Relaxed structures: Fm-3m SrF2(111) on P63/mmc CaIn2P2(0001)

7 cells of SrF2(111) on 7 of CaIn2P2(0001), with [3-2-1] along [5-4-10]; the film is strained by −1.1% and −1.1% in the plane and +1.1% along its normal. The learned potential PET-MAD placed the film on the substrate, for up to three pairs of terminations. DFT then relaxed up to 6 Å on each side of the interface, with the rest of the substrate held and the rest of the film rigid, and the same atoms of each slab alone.

The interface (21 Ca, 84 F, 42 In, 42 P and 42 Sr atoms), relaxed in r2SCAN+rVV10:
231
Lattice="-2.0178 10.4848 0 -8.0712 -6.9899 0 0 0 57.6" pbc="T T F"
In -8.072 -2.331 6.54
In -4.036 -2.331 6.54
In -6.054 1.164 6.54
In -2.018 1.164 6.54
In -8.072 4.659 6.54
In -4.036 4.659 6.54
In -2.018 8.154 6.54
P -8.07 -4.658 7.797
P -6.053 -1.163 7.797
P -2.017 -1.163 7.797
P -8.07 2.332 7.797
P -4.035 2.332 7.797
P -6.053 5.827 7.797
P -2.017 5.827 7.797
Ca -8.069 -6.987 9.525
Ca -6.052 -3.492 9.525
Ca -8.069 0.003 9.525
Ca -4.034 0.003 9.525
Ca -6.052 3.498 9.525
Ca -2.016 3.498 9.525
Ca -4.034 6.993 9.525
P -8.071 -2.33 11.342
P -4.036 -2.33 11.342
P -6.053 1.165 11.342
P -2.018 1.165 11.342
P -8.071 4.66 11.342
P -4.036 4.66 11.342
P -2.018 8.155 11.342
In -8.071 -4.66 12.519
In -6.053 -1.165 12.519
In -2.018 -1.165 12.519
In -8.071 2.33 12.519
In -4.036 2.33 12.519
In -6.053 5.825 12.519
In -2.018 5.825 12.519
In -8.071 -4.66 15.299
In -6.053 -1.165 15.299
In -2.018 -1.165 15.299
In -8.071 2.33 15.299
In -4.036 2.33 15.299
In -6.053 5.825 15.299
In -2.018 5.825 15.299
P -8.071 -2.33 16.476
P -4.036 -2.33 16.476
P -6.053 1.165 16.476
P -2.018 1.165 16.476
P -8.071 4.66 16.476
P -4.036 4.66 16.476
P -2.018 8.155 16.476
Ca -6.053 -3.495 18.264
Ca -8.071 0 18.264
Ca -4.036 0 18.264
Ca 0 0 18.264
Ca -6.053 3.495 18.264
Ca -2.018 3.495 18.264
Ca -4.036 6.99 18.264
P -8.071 -4.66 20.053
P -6.053 -1.165 20.053
P -2.018 -1.165 20.053
P -8.071 2.33 20.053
P -4.036 2.33 20.053
P -6.053 5.825 20.053
P -2.018 5.825 20.053
In -8.071 -2.33 21.23
In -4.036 -2.33 21.23
In -6.053 1.165 21.23
In -2.018 1.165 21.23
In -8.071 4.66 21.23
In -4.036 4.66 21.23
In -2.018 8.155 21.23
In -8.071 -2.33 24.01
In -4.036 -2.33 24.01
In -6.053 1.165 24.01
In -2.018 1.165 24.01
In -8.071 4.66 24.01
In -4.036 4.66 24.01
In -2.018 8.155 24.01
P -8.071 -4.66 25.186
P -6.053 -1.165 25.186
P -2.018 -1.165 25.186
P -8.071 2.33 25.186
P -4.036 2.33 25.186
P -6.053 5.825 25.186
P -2.018 5.825 25.186
Ca -6.011 -3.513 26.969
Ca -8.078 0.046 26.97
Ca -3.985 0.018 27.005
Ca -6.054 3.495 26.973
Ca -2.055 3.466 26.97
Ca -4.077 7.024 27.006
Ca -2.028 10.432 27.006
P -6.037 1.22 28.666
P -8.033 4.619 28.663
P -4.091 4.647 28.666
P -4.037 -2.312 28.784
P -2.002 1.155 28.788
P -2.034 8.146 28.787
P -8.072 -2.329 29.008
In -7.996 -4.769 29.701
In -5.996 -1.045 29.701
In -2.15 5.814 29.702
In -8.05 2.328 30.123
In -4.046 2.35 30.124
In -6.068 5.806 30.121
In -2.02 -1.166 30.251
F -7.688 -4.554 31.901
F -6.331 -0.885 31.9
F -2.121 5.443 31.902
F -2.901 0.989 32.896
F -9.804 2.027 32.897
F -6.053 3.5 32.929
F -5.455 7.485 32.896
Sr -8.071 -2.325 33.146
Sr -4.275 -0.871 33.404
Sr -0.639 0.651 33.405
Sr -7.535 1.76 33.422
Sr -3.804 3.087 33.42
Sr -6.819 5.654 33.421
Sr -3.157 7.226 33.403
F -5.92 -2.717 34.137
F -8.806 -0.266 34.135
F -1.415 2.998 34.136
F -2.018 -1.16 34.347
F -5.306 1.189 34.251
F -8.428 4.009 34.251
F -4.425 5.303 34.25
F -8.072 -2.324 35.848
F -4.35 -0.868 35.888
F -0.6 0.715 35.888
F -7.534 1.7 35.892
F -3.754 3.119 35.891
F -6.872 5.683 35.891
F -3.121 7.16 35.887
Sr -5.785 -2.664 36.72
Sr -8.92 -0.174 36.72
Sr -5.2 1.318 36.744
Sr -1.438 2.856 36.721
Sr -8.37 3.854 36.745
Sr -4.59 5.331 36.744
Sr -2.018 -1.159 36.762
F -7.206 -4.488 37.588
F -3.459 -2.99 37.588
F -6.63 -0.493 37.588
F -2.883 1.004 37.588
F -9.801 2.003 37.588
F -6.053 3.501 37.588
F -2.306 4.999 37.588
F -5.764 -2.656 39.248
F -2.017 -1.158 39.248
F -8.935 -0.159 39.248
F -5.188 1.339 39.248
F -1.44 2.836 39.248
F -8.358 3.835 39.248
F -4.611 5.333 39.248
Sr -7.205 -4.487 40.103
Sr -3.458 -2.989 40.103
Sr -6.629 -0.492 40.103
Sr -2.881 1.006 40.103
Sr -9.8 2.004 40.103
Sr -6.052 3.502 40.103
Sr -2.305 5 40.103
F -8.071 -2.324 40.959
F -4.324 -0.826 40.959
F -0.577 0.672 40.959
F -7.495 1.67 40.959
F -3.747 3.168 40.959
F -6.918 5.664 40.959
F -3.171 7.162 40.959
F -7.205 -4.486 42.619
F -3.458 -2.989 42.619
F -6.629 -0.492 42.619
F -2.882 1.006 42.619
F -9.8 2.004 42.619
F -6.052 3.502 42.619
F -2.305 5 42.619
Sr -8.07 -2.323 43.474
Sr -4.323 -0.825 43.474
Sr -0.576 0.673 43.474
Sr -7.494 1.671 43.474
Sr -3.746 3.169 43.474
Sr -6.917 5.665 43.474
Sr -3.17 7.163 43.474
F -5.765 -2.657 44.33
F -2.018 -1.159 44.33
F -8.936 -0.161 44.33
F -5.189 1.337 44.33
F -1.441 2.835 44.33
F -8.36 3.834 44.33
F -4.612 5.332 44.33
F -8.07 -2.323 45.99
F -4.323 -0.825 45.99
F -0.576 0.673 45.99
F -7.494 1.671 45.99
F -3.746 3.169 45.99
F -6.917 5.666 45.99
F -3.17 7.163 45.99
Sr -5.766 -2.656 46.848
Sr -2.018 -1.158 46.848
Sr -8.936 -0.159 46.848
Sr -5.189 1.338 46.848
Sr -1.442 2.836 46.848
Sr -8.36 3.835 46.848
Sr -4.612 5.333 46.848
F -7.206 -4.487 47.71
F -3.458 -2.989 47.71
F -6.629 -0.493 47.71
F -2.882 1.005 47.71
F -9.8 2.004 47.71
F -6.053 3.502 47.71
F -2.305 4.999 47.71
F -5.761 -2.658 49.338
F -2.014 -1.16 49.338
F -8.932 -0.161 49.338
F -5.185 1.336 49.338
F -1.438 2.834 49.338
F -8.356 3.833 49.338
F -4.608 5.331 49.338
Sr -7.205 -4.489 50.201
Sr -3.457 -2.991 50.201
Sr -6.628 -0.495 50.201
Sr -2.881 1.003 50.201
Sr -9.799 2.001 50.201
Sr -6.051 3.499 50.201
Sr -2.304 4.997 50.201
F -8.068 -2.325 51.047
F -4.321 -0.827 51.047
F -0.574 0.671 51.047
F -7.492 1.669 51.047
F -3.744 3.167 51.047
F -6.915 5.663 51.047
F -3.168 7.161 51.047

The strained slab of Fm-3m SrF2(111) alone (84 F and 42 Sr atoms), relaxed in r2SCAN+rVV10:
126
Lattice="-2.0178 10.4848 0 -8.0712 -6.9899 0 0 0 32" pbc="T T F"
F -7.203 -4.486 6.743
F -3.453 -2.989 6.742
F -6.626 -0.492 6.743
F -2.878 1.007 6.743
F -9.795 2.003 6.743
F -6.049 3.503 6.744
F -2.302 5 6.744
Sr -8.07 -2.322 7.587
Sr -4.321 -0.824 7.588
Sr -0.572 0.674 7.589
Sr -7.493 1.672 7.588
Sr -3.746 3.17 7.589
Sr -6.916 5.667 7.588
Sr -3.167 7.164 7.588
F -5.763 -2.657 8.451
F -2.014 -1.158 8.451
F -8.933 -0.162 8.453
F -5.186 1.337 8.452
F -1.439 2.837 8.452
F -8.36 3.836 8.451
F -4.61 5.333 8.45
F -8.069 -2.322 10.078
F -4.321 -0.824 10.08
F -0.575 0.674 10.081
F -7.492 1.672 10.078
F -3.745 3.169 10.079
F -6.916 5.666 10.079
F -3.168 7.165 10.08
Sr -5.765 -2.655 10.94
Sr -2.018 -1.157 10.942
Sr -8.936 -0.159 10.942
Sr -5.188 1.339 10.941
Sr -1.441 2.837 10.941
Sr -8.36 3.836 10.941
Sr -4.612 5.334 10.941
F -7.206 -4.485 11.799
F -3.459 -2.988 11.799
F -6.63 -0.491 11.799
F -2.882 1.007 11.799
F -9.8 2.005 11.799
F -6.053 3.503 11.799
F -2.306 5.001 11.799
F -5.764 -2.654 13.459
F -2.017 -1.156 13.459
F -8.935 -0.157 13.459
F -5.187 1.341 13.459
F -1.44 2.838 13.459
F -8.358 3.837 13.459
F -4.611 5.335 13.459
Sr -7.205 -4.484 14.315
Sr -3.458 -2.986 14.315
Sr -6.629 -0.49 14.315
Sr -2.881 1.008 14.315
Sr -9.799 2.006 14.315
Sr -6.052 3.504 14.315
Sr -2.305 5.002 14.315
F -8.071 -2.322 15.17
F -4.324 -0.824 15.17
F -0.576 0.674 15.17
F -7.494 1.672 15.17
F -3.747 3.17 15.17
F -6.918 5.667 15.17
F -3.171 7.164 15.17
F -7.205 -4.484 16.83
F -3.458 -2.986 16.83
F -6.629 -0.49 16.83
F -2.881 1.008 16.83
F -9.799 2.006 16.83
F -6.052 3.504 16.83
F -2.305 5.002 16.83
Sr -8.07 -2.321 17.686
Sr -4.322 -0.823 17.686
Sr -0.575 0.675 17.686
Sr -7.493 1.673 17.686
Sr -3.746 3.171 17.686
Sr -6.917 5.668 17.686
Sr -3.17 7.165 17.686
F -5.765 -2.655 18.541
F -2.018 -1.157 18.541
F -8.936 -0.158 18.541
F -5.188 1.339 18.541
F -1.441 2.837 18.541
F -8.359 3.836 18.541
F -4.612 5.334 18.541
F -8.07 -2.321 20.201
F -4.323 -0.823 20.201
F -0.575 0.675 20.201
F -7.493 1.674 20.201
F -3.746 3.171 20.201
F -6.917 5.668 20.201
F -3.17 7.166 20.201
Sr -5.765 -2.654 21.059
Sr -2.018 -1.156 21.059
Sr -8.936 -0.157 21.059
Sr -5.189 1.341 21.059
Sr -1.441 2.838 21.059
Sr -8.36 3.837 21.059
Sr -4.612 5.335 21.059
F -7.205 -4.485 21.921
F -3.458 -2.987 21.921
F -6.629 -0.49 21.921
F -2.881 1.007 21.921
F -9.8 2.006 21.921
F -6.052 3.504 21.921
F -2.305 5.002 21.921
F -5.761 -2.656 23.549
F -2.014 -1.158 23.549
F -8.932 -0.159 23.549
F -5.184 1.339 23.549
F -1.437 2.836 23.549
F -8.355 3.835 23.549
F -4.608 5.333 23.549
Sr -7.204 -4.487 24.412
Sr -3.457 -2.989 24.412
Sr -6.628 -0.493 24.412
Sr -2.88 1.005 24.412
Sr -9.799 2.004 24.412
Sr -6.051 3.501 24.412
Sr -2.304 4.999 24.412
F -8.068 -2.323 25.258
F -4.321 -0.825 25.258
F -0.573 0.673 25.258
F -7.491 1.671 25.258
F -3.744 3.169 25.258
F -6.915 5.666 25.258
F -3.168 7.163 25.258
